Relaxed surfaces of V3Ni10Zn (C2/m)

Miller indices refer to the conventional cell with roughly a = 7.1 Å, b = 6.9 Å, c = 12.7 Å, beta = 98.1°. A slab's termination, or an adsorbate's site, needn't be the most stable one. Unless it was free, the lattice is the bulk crystal's, which may come from another functional.

A (11-2) slab (40 Ni, 12 V and 4 Zn atoms), relaxed in RPBE:
56
Lattice="5.0478 0 0 1.1163 15.5672 0 0 0 20.8857" pbc="T T F"
Zn 1.286 8.103 7.001
Ni 1.243 3.691 7.301
Ni 5.055 5.882 7.344
Ni 2.415 10.398 7.3
Ni 2.384 14.841 7.321
Ni 2.481 1.457 7.369
Ni 5.066 1.453 7.367
Ni 2.512 5.854 7.354
Ni 3.798 8.196 7.373
Ni 1.174 12.589 7.371
Ni 3.653 12.582 7.366
V 3.769 3.712 7.485
V 4.927 10.453 7.482
V 4.909 14.858 7.48
V 1.235 0.667 9.313
V 1.272 5.043 9.279
V 2.45 11.815 9.264
Ni 3.758 0.71 9.399
Ni 2.498 2.919 9.43
Ni 5.011 2.918 9.425
Ni 3.766 5.175 9.403
Ni 2.455 7.363 9.394
Zn 4.978 7.426 9.375
Ni 1.177 9.624 9.377
Ni 3.678 9.69 9.388
Ni 1.102 14.065 9.425
Ni 3.63 14.055 9.431
Ni 4.95 11.853 9.463
Ni 1.121 6.572 11.423
Ni 1.196 2.148 11.487
Ni 2.441 4.37 11.454
Ni 4.969 4.361 11.461
Ni 2.393 8.735 11.498
Ni 4.894 8.802 11.509
Zn 1.093 10.999 11.511
Ni 3.616 11.062 11.492
Ni 2.305 13.25 11.482
Ni 3.573 15.506 11.456
Ni 6.108 15.507 11.461
V 3.719 2.191 11.573
V 3.621 6.61 11.621
V 4.799 13.382 11.606
V 1.162 3.568 13.406
V 1.144 7.972 13.404
V 2.302 14.714 13.4
Ni 2.473 1.401 13.517
Ni 4.937 1.405 13.518
Ni 2.418 5.843 13.52
Ni 4.897 5.836 13.515
Ni 2.273 10.229 13.513
Ni 1.016 12.544 13.542
Ni 3.559 12.571 13.532
Ni 3.687 3.584 13.565
Ni 3.657 8.027 13.585
Ni 4.828 14.734 13.585
Zn 4.785 10.322 13.885

A (11-2) slab with O added as an adsorbate (40 Ni, 1 O, 12 V and 4 Zn atoms), relaxed in RPBE with the first 28 atoms held:
57
Lattice="5.0478 0 0 1.1163 15.5672 0 0 0 20.8857" pbc="T T F"
Zn 1.286 8.103 5.751
Ni 2.481 1.457 6.119
Ni 5.066 1.453 6.117
Ni 1.243 3.691 6.051
Ni 2.512 5.854 6.104
Ni 5.055 5.882 6.094
Ni 3.798 8.196 6.123
Ni 2.415 10.398 6.05
Ni 1.174 12.589 6.121
Ni 3.653 12.582 6.116
Ni 2.384 14.841 6.071
V 3.769 3.712 6.235
V 4.927 10.453 6.232
V 4.909 14.858 6.23
V 1.272 5.043 8.029
V 2.45 11.815 8.014
V 1.235 0.667 8.063
Ni 3.758 0.71 8.149
Ni 2.455 7.363 8.144
Zn 4.978 7.426 8.125
Ni 1.177 9.624 8.127
Ni 3.678 9.69 8.138
Ni 2.498 2.919 8.18
Ni 5.011 2.918 8.175
Ni 3.766 5.175 8.153
Ni 4.95 11.853 8.213
Ni 1.102 14.065 8.175
Ni 3.63 14.055 8.181
Ni 1.21 2.165 10.238
Ni 2.42 4.374 10.213
Ni 4.928 4.373 10.203
Ni 1.115 6.566 10.163
Ni 2.394 8.736 10.239
Ni 4.894 8.805 10.248
Ni 3.622 11.06 10.238
Ni 2.316 13.243 10.225
Ni 3.594 15.529 10.234
Ni 6.132 15.499 10.187
V 3.751 2.192 10.297
Zn 1.099 10.994 10.259
V 4.808 13.379 10.35
V 3.616 6.608 10.364
V 1.147 7.987 12.139
V 2.325 14.676 12.146
Ni 4.955 1.331 12.208
V 1.152 3.58 12.255
Ni 4.914 5.845 12.256
Ni 2.424 5.889 12.255
Ni 3.669 8.042 12.328
Ni 2.286 10.231 12.261
Ni 1.03 12.527 12.286
Ni 3.57 12.551 12.276
Ni 4.846 14.704 12.323
Ni 2.461 1.329 12.352
Ni 3.745 3.573 12.362
Zn 4.798 10.32 12.642
O 2.259 2.908 13.474

A (11-2) slab with O added as an adsorbate (40 Ni, 1 O, 12 V and 4 Zn atoms), relaxed in RPBE with the first 28 atoms held:
57
Lattice="5.0478 0 0 1.1163 15.5672 0 0 0 20.8857" pbc="T T F"
Zn 1.286 8.103 5.751
Ni 2.481 1.457 6.119
Ni 5.066 1.453 6.117
Ni 1.243 3.691 6.051
Ni 2.512 5.854 6.104
Ni 5.055 5.882 6.094
Ni 3.798 8.196 6.123
Ni 2.415 10.398 6.05
Ni 1.174 12.589 6.121
Ni 3.653 12.582 6.116
Ni 2.384 14.841 6.071
V 3.769 3.712 6.235
V 4.927 10.453 6.232
V 4.909 14.858 6.23
V 1.272 5.043 8.029
V 2.45 11.815 8.014
V 1.235 0.667 8.063
Ni 3.758 0.71 8.149
Ni 2.455 7.363 8.144
Zn 4.978 7.426 8.125
Ni 1.177 9.624 8.127
Ni 3.678 9.69 8.138
Ni 2.498 2.919 8.18
Ni 5.011 2.918 8.175
Ni 3.766 5.175 8.153
Ni 4.95 11.853 8.213
Ni 1.102 14.065 8.175
Ni 3.63 14.055 8.181
Ni 1.127 6.544 10.124
Ni 1.196 2.143 10.236
Ni 4.97 4.349 10.209
Ni 2.44 4.357 10.2
Ni 2.392 8.728 10.246
Ni 2.308 13.261 10.217
Ni 3.574 15.511 10.199
Ni 6.107 15.509 10.208
V 3.72 2.19 10.32
V 3.62 6.59 10.346
Ni 4.915 8.8 10.27
Zn 1.113 10.998 10.269
Ni 3.624 11.062 10.262
V 4.801 13.39 10.353
V 2.306 14.746 12.144
V 1.16 3.564 12.154
Ni 2.473 1.406 12.27
Ni 4.934 1.41 12.271
Ni 3.687 3.581 12.316
Ni 2.415 5.812 12.256
Ni 4.904 5.81 12.252
V 1.141 7.977 12.288
Ni 3.658 7.96 12.258
Ni 2.345 10.287 12.303
Ni 1.024 12.606 12.279
Ni 3.556 12.596 12.266
Ni 4.824 14.752 12.331
Zn 4.763 10.401 12.588
O 1.231 9.198 13.531
